Relaxed structures from a DFT study of a Si dangling bond (backed by two C and one N) near the interface of nitrided SiO2 on 4H-SiC(11-20)

They can include metastable forms and reference structures, such as a clean host or a free molecule. Learned potentials proposed many of the starting structures, and made any amorphous part.

A reaction's end (C68H4N12O60Si107, charge -1, net moment 1 μB), relaxed in HSE06:
251
Lattice="10.6618 0 0 0 10.0772 0 0.2082 1.0451 27.3764" pbc="T T T"
Si 2.628 0.164 0.63
C 2.716 2.126 0.591
Si 0.943 2.877 0.671
Si 9.948 5.383 0.706
Si 6.193 7.812 0.74
C 6.296 9.685 0.725
Si 8.006 0.398 0.754
Si 6.256 2.847 0.816
Si 4.586 5.279 0.81
Si 0.934 7.837 0.796
N 7.842 2.146 0.936
N 0.869 4.638 0.873
N 6.206 4.598 0.922
N 4.623 7.03 0.928
N 10.011 7.13 0.918
N 1 9.599 0.874
C 8.928 4.663 2.138
C 3.616 9.653 2.141
Si 0.069 0.233 2.199
Si 5.369 0.258 2.227
C 0.033 2.122 2.154
Si 3.574 2.738 2.231
Si 8.904 2.771 2.203
C 3.576 4.635 2.241
Si 1.813 5.268 2.226
Si 7.16 5.279 2.221
C 1.875 7.146 2.232
C 7.205 7.164 2.166
Si 3.644 7.748 2.234
Si 8.978 7.794 2.202
C 8.959 9.693 2.167
C 5.337 2.14 2.269
Si 2.716 0.204 3.727
C 2.683 2.109 3.746
Si 0.91 2.746 3.743
Si 9.819 5.279 3.741
Si 6.301 7.794 3.747
C 6.283 9.686 3.744
Si 8.069 0.24 3.75
C 8.055 2.144 3.768
Si 6.266 2.761 3.784
C 0.93 4.638 3.762
C 6.282 4.654 3.773
Si 4.492 5.271 3.78
C 4.521 7.168 3.779
C 9.833 7.178 3.761
Si 0.962 7.791 3.769
C 0.934 9.682 3.755
Si 0.052 0.237 5.295
Si 5.386 0.237 5.289
C 0.041 2.129 5.29
C 5.373 2.13 5.302
Si 3.594 2.745 5.292
Si 8.933 2.756 5.305
C 3.602 4.636 5.3
C 8.936 4.646 5.282
Si 1.827 5.272 5.295
Si 7.164 5.281 5.302
C 1.843 7.165 5.293
C 7.177 7.171 5.28
Si 3.616 7.797 5.298
Si 8.946 7.801 5.297
C 3.612 9.682 5.27
C 8.944 9.685 5.282
C 2.708 2.128 6.83
C 8.04 2.13 6.838
Si 0.936 2.753 6.826
Si 6.264 2.757 6.832
C 0.942 4.64 6.827
C 6.274 4.645 6.832
Si 4.498 5.276 6.831
Si 9.832 5.28 6.82
C 4.51 7.17 6.829
C 9.844 7.17 6.821
Si 0.956 7.796 6.824
Si 6.288 7.799 6.816
C 0.948 9.684 6.832
C 6.277 9.684 6.817
Si 2.726 10.309 6.82
Si 8.055 10.306 6.823
C 1.845 7.169 8.348
C 7.176 7.17 8.343
Si 8.947 7.8 8.345
Si 5.382 10.318 8.344
C 5.374 2.134 8.36
C 10.708 2.131 8.362
Si 3.601 2.756 8.366
Si 8.935 2.754 8.369
C 3.607 4.645 8.363
C 8.941 4.644 8.356
Si 1.834 5.278 8.356
Si 7.168 5.282 8.357
Si 3.615 7.801 8.361
C 3.612 9.686 8.356
C 8.947 9.685 8.356
Si 10.717 10.316 8.371
C 2.708 2.13 9.912
C 8.039 2.132 9.908
Si 0.93 2.751 9.897
Si 6.265 2.76 9.886
C 0.942 4.64 9.891
C 6.277 4.648 9.892
Si 4.504 5.282 9.888
Si 9.829 5.274 9.889
C 4.52 7.175 9.895
C 9.849 7.168 9.876
Si 0.966 7.796 9.879
Si 6.295 7.801 9.872
C 0.952 9.683 9.918
C 6.284 9.688 9.874
Si 2.727 10.306 9.899
Si 8.062 10.314 9.891
C 5.381 2.146 11.416
C 10.702 2.126 11.434
Si 8.921 2.744 11.449
Si 3.594 2.762 11.445
C 8.927 4.638 11.435
C 3.624 4.655 11.424
Si 1.84 5.268 11.412
Si 7.157 5.287 11.421
C 1.859 7.172 11.399
C 7.188 7.181 11.399
Si 3.637 7.801 11.427
Si 8.973 7.801 11.403
C 3.619 9.695 11.444
C 8.947 9.69 11.429
Si 5.404 10.322 11.398
Si 10.721 10.305 11.459
Si 9.85 5.284 12.935
C 9.901 7.169 12.934
Si 1.006 7.789 12.946
Si 6.331 7.798 12.95
C 6.304 9.692 12.94
C 2.666 2.142 13.027
C 8.02 2.124 13.028
Si 0.891 2.718 12.991
Si 6.251 2.769 12.962
C 0.935 4.622 12.958
C 6.271 4.66 13.002
Si 4.486 5.289 12.976
C 4.566 7.171 12.999
Si 2.713 10.335 12.983
Si 8.079 10.294 12.989
C 0.96 9.677 13.068
N 5.224 2.142 14.242
N 2.025 7.104 14.213
N 7.336 7.137 14.25
N 10.577 2.003 14.308
N 3.495 4.626 14.293
N 9.02 9.577 14.331
Si 5.351 10.457 14.345
Si 3.645 2.875 14.444
Si 1.887 5.373 14.38
Si 7.251 5.384 14.437
Si 8.947 7.816 14.4
Si 8.997 2.765 14.512
C 9.005 4.669 14.526
Si 3.596 7.822 14.451
C 3.657 9.686 14.46
Si 10.604 10.33 14.543
H 3.147 10.041 15.364
O 6.336 10.124 15.576
O 0.924 5.164 15.703
O 9.649 7.115 15.719
H 8.424 2.279 15.786
O 6.473 4.947 15.791
Si 9.988 5.509 15.884
O 4.166 7.333 15.897
O 3.152 2.533 15.982
O 0.439 9.919 16.078
O 4.16 4.689 17.109
Si 5.741 5.06 17.201
Si 6.379 10.021 17.152
Si 3.34 3.331 17.391
O 9.558 5.083 17.39
Si 4.628 7.6 17.413
O 5.124 9.123 17.618
O 7.749 9.34 17.6
O 5.831 6.572 17.75
Si 0.53 9.981 17.705
O 6.405 1.415 17.77
O 0.424 1.447 18.139
O 1.914 3.585 18.079
O 6.407 4.009 18.225
O 1.937 9.413 18.269
O 4.223 2.518 18.49
O 3.429 7.335 18.463
O 10.063 9.177 18.56
Si 5.828 2.579 18.694
Si 0.955 2.679 19.012
Si 9.879 5.037 18.966
Si 8.515 9.3 19.009
O 0.443 6.042 19.323
Si 2.74 8.5 19.339
O 10.319 3.549 19.415
O 7.897 8.04 19.806
O 8.625 5.509 19.886
O 8.253 10.603 19.946
O 3.929 9.313 20.066
O 6.302 2.352 20.205
O 1.8 2.203 20.302
O 1.792 7.895 20.507
Si 0.661 6.78 20.748
Si 8.437 6.87 20.763
Si 7.193 1.229 20.954
O 9.903 7.399 21.231
O 6.128 10.177 21.444
Si 4.549 9.792 21.471
O 3.729 1.048 21.83
Si 2.343 1.854 21.766
O 1.027 5.71 21.911
O 7.468 6.625 22.021
O 8.038 1.989 22.11
O 1.172 0.99 22.488
O 4.311 8.604 22.538
O 2.664 3.171 22.653
O 9.674 4.125 22.667
O 6.996 4.237 22.945
Si 8.313 3.289 23.045
Si 0.175 5.162 23.181
Si 6.841 5.816 23.292
O 5.306 6.329 23.547
Si 4.934 7.901 23.848
O 10.181 6.373 23.993
O 6.388 8.54 24.074
Si 1.014 10.858 24.085
Si 2.321 3.4 24.218
O 1.206 4.549 24.25
O 10.125 10.743 24.446
O 1.893 9.601 24.54
O 8.56 2.786 24.567
O 7.695 6 24.662
O 1.642 2.071 24.829
O 7.554 10.524 25.019
O 3.596 3.752 25.121
Si 9.098 6.669 25.136
O 3.988 8.239 25.126
O 8.878 8.266 25.063
Si 8.879 1.341 25.208
Si 7.423 8.939 25.221
Si 2.835 9.183 25.787
O 9.536 6.132 26.593
O 6.896 8.409 26.639
O 3.378 10.495 26.628
Si 4.038 3.992 26.658
O 9.147 1.332 26.789
H 0.418 3.613 26.806
O 1.877 8.374 26.804
O 5.589 3.471 26.858
O 4.112 5.618 26.872
H 5.963 11.078 27.214

A reaction's end (C68H4N12O60Si107, charge -1, net moment 1 μB), relaxed in HSE06:
251
Lattice="10.6618 0 0 0 10.0772 0 0.2082 1.0451 27.3764" pbc="T T T"
H 1.99 2.315 0.211
Si 0.241 3.053 0.399
C 3.026 1.952 0.507
Si 2.727 0.086 0.611
Si 9.883 5.447 0.718
Si 6.201 7.809 0.731
C 6.308 9.681 0.728
Si 8.018 0.399 0.768
Si 6.315 2.852 0.811
Si 4.598 5.25 0.797
Si 0.921 7.85 0.799
N 6.225 4.601 0.943
N 0.788 4.75 0.869
N 4.636 7.005 0.923
N 9.977 7.206 0.931
N 1.054 9.613 0.868
N 7.859 2.127 0.973
Si 0.1 0.274 2.17
Si 5.39 0.255 2.224
C 0.028 2.139 2.182
Si 3.598 2.711 2.181
Si 8.936 2.802 2.19
C 3.559 4.616 2.214
C 8.901 4.704 2.181
Si 1.78 5.258 2.186
Si 7.154 5.293 2.246
C 1.878 7.147 2.234
C 7.2 7.18 2.18
Si 3.654 7.719 2.229
Si 8.975 7.827 2.216
C 3.651 9.61 2.166
C 8.978 9.713 2.184
C 5.368 2.141 2.261
Si 2.726 0.206 3.712
Si 8.081 0.267 3.747
C 2.702 2.104 3.718
Si 0.919 2.748 3.7
Si 9.815 5.292 3.74
Si 6.297 7.796 3.746
C 0.947 9.687 3.749
C 8.059 2.162 3.779
Si 6.279 2.764 3.776
C 0.929 4.642 3.759
C 6.267 4.656 3.788
Si 4.478 5.252 3.763
C 4.521 7.151 3.785
C 9.837 7.192 3.774
Si 0.963 7.796 3.758
C 6.3 9.689 3.751
Si 0.069 0.246 5.28
Si 5.399 0.238 5.278
C 0.06 2.136 5.286
C 5.378 2.13 5.301
Si 3.597 2.741 5.264
Si 8.947 2.764 5.294
C 3.596 4.631 5.299
C 8.939 4.653 5.294
Si 1.822 5.267 5.28
Si 7.164 5.281 5.299
C 1.845 7.166 5.298
C 7.181 7.176 5.289
Si 3.621 7.788 5.294
Si 8.955 7.805 5.295
C 3.621 9.678 5.275
C 8.953 9.693 5.292
C 2.717 2.128 6.822
C 8.05 2.138 6.839
Si 0.942 2.755 6.813
Si 6.273 2.759 6.822
C 0.942 4.645 6.83
C 6.274 4.648 6.838
Si 4.496 5.271 6.821
Si 9.833 5.28 6.82
C 4.509 7.168 6.835
C 9.842 7.174 6.832
Si 0.955 7.796 6.819
Si 6.285 7.797 6.814
C 0.953 9.684 6.832
C 6.284 9.686 6.821
Si 2.726 10.313 6.811
Si 8.061 10.322 6.819
Si 5.392 10.319 8.346
C 5.382 2.135 8.358
C 10.717 2.132 8.362
Si 3.607 2.756 8.356
Si 8.941 2.758 8.365
C 3.608 4.645 8.363
C 8.942 4.647 8.365
Si 1.833 5.276 8.352
Si 7.168 5.28 8.358
C 1.846 7.171 8.356
C 7.178 7.174 8.35
Si 3.62 7.797 8.36
Si 8.953 7.798 8.353
C 3.616 9.687 8.361
C 8.95 9.687 8.363
Si 0.064 10.317 8.365
C 2.715 2.134 9.91
C 8.046 2.135 9.911
Si 0.936 2.752 9.894
Si 6.27 2.762 9.883
C 0.943 4.642 9.894
C 6.277 4.651 9.898
Si 4.503 5.28 9.887
Si 9.829 5.274 9.893
C 4.518 7.176 9.902
C 9.847 7.17 9.888
Si 0.963 7.794 9.882
Si 6.293 7.8 9.876
C 0.954 9.683 9.921
C 6.285 9.688 9.879
Si 2.729 10.315 9.899
Si 8.062 10.319 9.892
C 5.385 2.147 11.416
C 10.707 2.128 11.434
Si 3.597 2.764 11.445
C 8.929 4.64 11.442
C 3.624 4.657 11.427
Si 1.839 5.267 11.416
Si 7.157 5.286 11.427
C 1.859 7.174 11.406
C 7.187 7.182 11.407
Si 3.639 7.798 11.438
Si 8.973 7.8 11.413
C 3.619 9.696 11.448
C 8.947 9.691 11.436
Si 5.405 10.323 11.403
Si 8.924 2.746 11.452
Si 10.724 10.309 11.465
Si 9.851 5.284 12.944
C 9.9 7.171 12.943
C 6.302 9.693 12.943
C 2.669 2.145 13.029
C 8.023 2.127 13.032
Si 0.894 2.72 12.994
Si 6.254 2.771 12.965
C 0.935 4.625 12.963
C 6.272 4.662 13.008
Si 4.486 5.29 12.981
C 4.564 7.172 13.005
Si 1.006 7.789 12.954
Si 6.33 7.797 12.958
Si 2.713 10.338 12.989
Si 8.08 10.299 12.997
C 0.958 9.678 13.069
N 5.225 2.144 14.24
N 2.025 7.106 14.219
N 10.578 2.005 14.308
N 3.495 4.627 14.295
N 7.336 7.139 14.255
N 9.02 9.579 14.334
Si 1.888 5.374 14.386
Si 7.251 5.384 14.447
Si 8.947 7.817 14.412
Si 5.352 10.46 14.353
Si 8.999 2.768 14.518
Si 3.646 2.876 14.452
C 9.007 4.672 14.534
Si 3.596 7.824 14.461
C 3.657 9.689 14.465
Si 10.605 10.332 14.55
H 3.147 10.044 15.369
O 6.344 10.129 15.575
O 0.927 5.165 15.706
O 9.651 7.116 15.726
H 8.426 2.278 15.79
O 6.474 4.948 15.798
Si 9.991 5.51 15.897
O 4.175 7.333 15.898
O 3.156 2.534 15.986
O 0.445 9.918 16.076
O 4.162 4.689 17.109
Si 5.741 5.06 17.212
Si 6.388 10.028 17.154
Si 3.343 3.331 17.401
O 9.568 5.085 17.4
Si 4.632 7.604 17.418
O 5.135 9.125 17.61
O 7.765 9.357 17.591
Si 0.538 9.988 17.708
O 6.404 1.424 17.764
O 5.832 6.573 17.753
O 0.422 1.456 18.125
O 1.915 3.585 18.081
O 6.409 4.01 18.232
O 1.948 9.427 18.266
O 4.228 2.519 18.497
O 3.425 7.344 18.456
O 10.071 9.181 18.556
Si 5.833 2.58 18.705
Si 0.957 2.676 19.018
Si 9.89 5.039 18.981
Si 8.523 9.307 19.008
O 0.454 6.04 19.338
Si 2.745 8.51 19.341
O 10.322 3.547 19.419
O 7.902 8.038 19.781
O 8.63 5.513 19.887
O 8.257 10.604 19.947
O 3.946 9.317 20.052
O 6.311 2.348 20.21
O 1.802 2.188 20.296
O 1.793 7.908 20.502
Si 0.667 6.79 20.762
Si 8.441 6.88 20.755
Si 7.204 1.23 20.968
O 9.904 7.416 21.223
O 6.135 10.176 21.45
Si 4.554 9.79 21.47
O 3.734 1.047 21.818
Si 2.347 1.854 21.769
O 1.032 5.735 21.932
O 7.459 6.649 22
O 8.059 1.995 22.11
O 1.18 0.995 22.495
O 4.288 8.594 22.517
O 2.678 3.178 22.635
O 9.71 4.123 22.684
O 7.022 4.247 22.906
Si 8.336 3.299 23.049
Si 0.205 5.165 23.214
Si 6.841 5.82 23.263
O 5.303 6.322 23.502
Si 4.895 7.877 23.831
O 10.195 6.362 24.031
O 6.306 8.584 24.097
Si 1.028 10.873 24.098
Si 2.376 3.403 24.217
O 1.272 4.564 24.251
O 1.874 9.59 24.541
O 10.137 10.793 24.455
O 8.552 2.811 24.575
O 7.68 6.023 24.63
O 1.707 2.068 24.825
O 8.835 8.312 24.928
O 7.542 10.563 25.001
O 3.699 3.719 25.067
Si 9.066 6.725 25.11
O 3.91 8.132 25.092
Si 8.877 1.367 25.217
Si 7.395 8.979 25.193
Si 2.803 9.112 25.776
Si 4.215 3.923 26.589
O 9.414 6.308 26.611
O 6.934 8.43 26.632
O 3.432 10.37 26.626
O 9.14 1.315 26.796
O 5.788 3.496 26.771
O 1.822 8.347 26.799
O 4.18 5.548 26.855
H 5.985 11.087 27.217
